Relaxed structures: Y3AlO

In Y3AlO, a fraction x of the Y atoms was replaced by Lu. Every composition used one cell of 10 atoms with 6 of these sites, and the atoms and the lattice relaxed.

Y3AlO (Pm-3m), relaxed in OFR2 (VASP):
{"group": "Pm-3m", "cell": {"a": 4.686}, "sites": [["Al", "1a", 0, 0, 0], ["O", "1b", 0.5, 0.5, 0.5], ["Y", "3c", 0, 0.5, 0.5]]}

Y3AlO (Pm-3m), relaxed in r2SCAN+rVV10 (our DFT code):
{"group": "Pm-3m", "cell": {"a": 4.706}, "sites": [["Al", "1a", 0, 0, 0], ["O", "1b", 0.5, 0.5, 0.5], ["Y", "3c", 0, 0.5, 0.5]]}

Y2LuAlO (P4/mmm), relaxed in PBEsol (our DFT code):
{"group": "P4/mmm", "cell": {"a": 4.693, "c": 4.523}, "sites": [["Al", "1a", 0, 0, 0], ["Lu", "1c", 0.5, 0.5, 0], ["O", "1d", 0.5, 0.5, 0.5], ["Y", "2e", 0, 0.5, 0.5]]}

Y3Lu3Al2O2 (Fmmm), relaxed in PBEsol (our DFT code):
{"group": "Fmmm", "cell": {"a": 9.06, "b": 9.242, "c": 9.38}, "sites": [["Al", "8d", 0.25, 0, 0.25], ["Lu", "4a", 0, 0, 0], ["Lu", "8e", 0.25, 0.25, 0], ["O", "8h", 0, 0.2439, 0], ["Y", "4b", 0, 0, 0.5], ["Y", "8c", 0, 0.25, 0.25]]}

Y3Lu3Al2O2 (Fmmm), relaxed in OFR2 (VASP):
{"group": "Fmmm", "cell": {"a": 9.079, "b": 9.266, "c": 9.401}, "sites": [["Al", "8d", 0.25, 0, 0.25], ["Lu", "4a", 0, 0, 0], ["Lu", "8e", 0.25, 0.25, 0], ["O", "8h", 0, 0.2437, 0], ["Y", "4b", 0, 0, 0.5], ["Y", "8c", 0, 0.25, 0.25]]}

Y3Lu3Al2O2 (Fmmm), relaxed in r2SCAN+rVV10 (our DFT code):
{"group": "Fmmm", "cell": {"a": 9.083, "b": 9.301, "c": 9.449}, "sites": [["Al", "8d", 0.25, 0, 0.25], ["Lu", "4a", 0, 0, 0], ["Lu", "8e", 0.25, 0.25, 0], ["O", "8h", 0, 0.2429, 0], ["Y", "4b", 0, 0, 0.5], ["Y", "8c", 0, 0.25, 0.25]]}

Y3Lu3Al2O2 (Fmmm), relaxed in HSE06 (our DFT code):
{"group": "Fmmm", "cell": {"a": 9.132, "b": 9.373, "c": 9.5}, "sites": [["Al", "8d", 0.25, 0, 0.25], ["Lu", "4a", 0, 0, 0], ["Lu", "8e", 0.25, 0.25, 0], ["O", "8h", 0, 0.2426, 0], ["Y", "4b", 0, 0, 0.5], ["Y", "8c", 0, 0.25, 0.25]]}

Y3Lu3Al2O2 (Fmmm), relaxed in WC (SIESTA):
{"group": "Fmmm", "cell": {"a": 9.089, "b": 9.258, "c": 9.39}, "sites": [["Al", "8d", 0.25, 0, 0.25], ["Lu", "4a", 0, 0, 0], ["Lu", "8e", 0.25, 0.25, 0], ["O", "8h", 0, 0.2443, 0], ["Y", "4b", 0, 0, 0.5], ["Y", "8c", 0, 0.25, 0.25]]}

YLu5Al2O2 (I4/mmm), relaxed in PBEsol (our DFT code):
{"group": "I4/mmm", "cell": {"a": 6.42, "c": 9.241}, "sites": [["Al", "4c", 0, 0.5, 0], ["Lu", "2b", 0, 0, 0.5], ["Lu", "8f", 0.25, 0.25, 0.25], ["O", "4e", 0, 0, 0.2562], ["Y", "2a", 0, 0, 0]]}

Lu3AlO (Pm-3m), relaxed in r2SCAN (our DFT code):
{"group": "Pm-3m", "cell": {"a": 4.575}, "sites": [["Al", "1a", 0, 0, 0], ["Lu", "3c", 0, 0.5, 0.5], ["O", "1b", 0.5, 0.5, 0.5]]}

Lu3AlO (Pm-3m), relaxed in PBEsol (our DFT code):
{"group": "Pm-3m", "cell": {"a": 4.542}, "sites": [["Al", "1a", 0, 0, 0], ["Lu", "3c", 0, 0.5, 0.5], ["O", "1b", 0.5, 0.5, 0.5]]}

Lu3AlO (Pm-3m), relaxed in OFR2 (VASP):
{"group": "Pm-3m", "cell": {"a": 4.549}, "sites": [["Al", "1a", 0, 0, 0], ["Lu", "3c", 0, 0.5, 0.5], ["O", "1b", 0.5, 0.5, 0.5]]}

Lu3AlO (Pm-3m), relaxed in r2SCAN+rVV10 (our DFT code):
{"group": "Pm-3m", "cell": {"a": 4.558}, "sites": [["Al", "1a", 0, 0, 0], ["Lu", "3c", 0, 0.5, 0.5], ["O", "1b", 0.5, 0.5, 0.5]]}

Lu3AlO (Pm-3m), relaxed in HSE06 (our DFT code):
{"group": "Pm-3m", "cell": {"a": 4.606}, "sites": [["Al", "1a", 0, 0, 0], ["Lu", "3c", 0, 0.5, 0.5], ["O", "1b", 0.5, 0.5, 0.5]]}
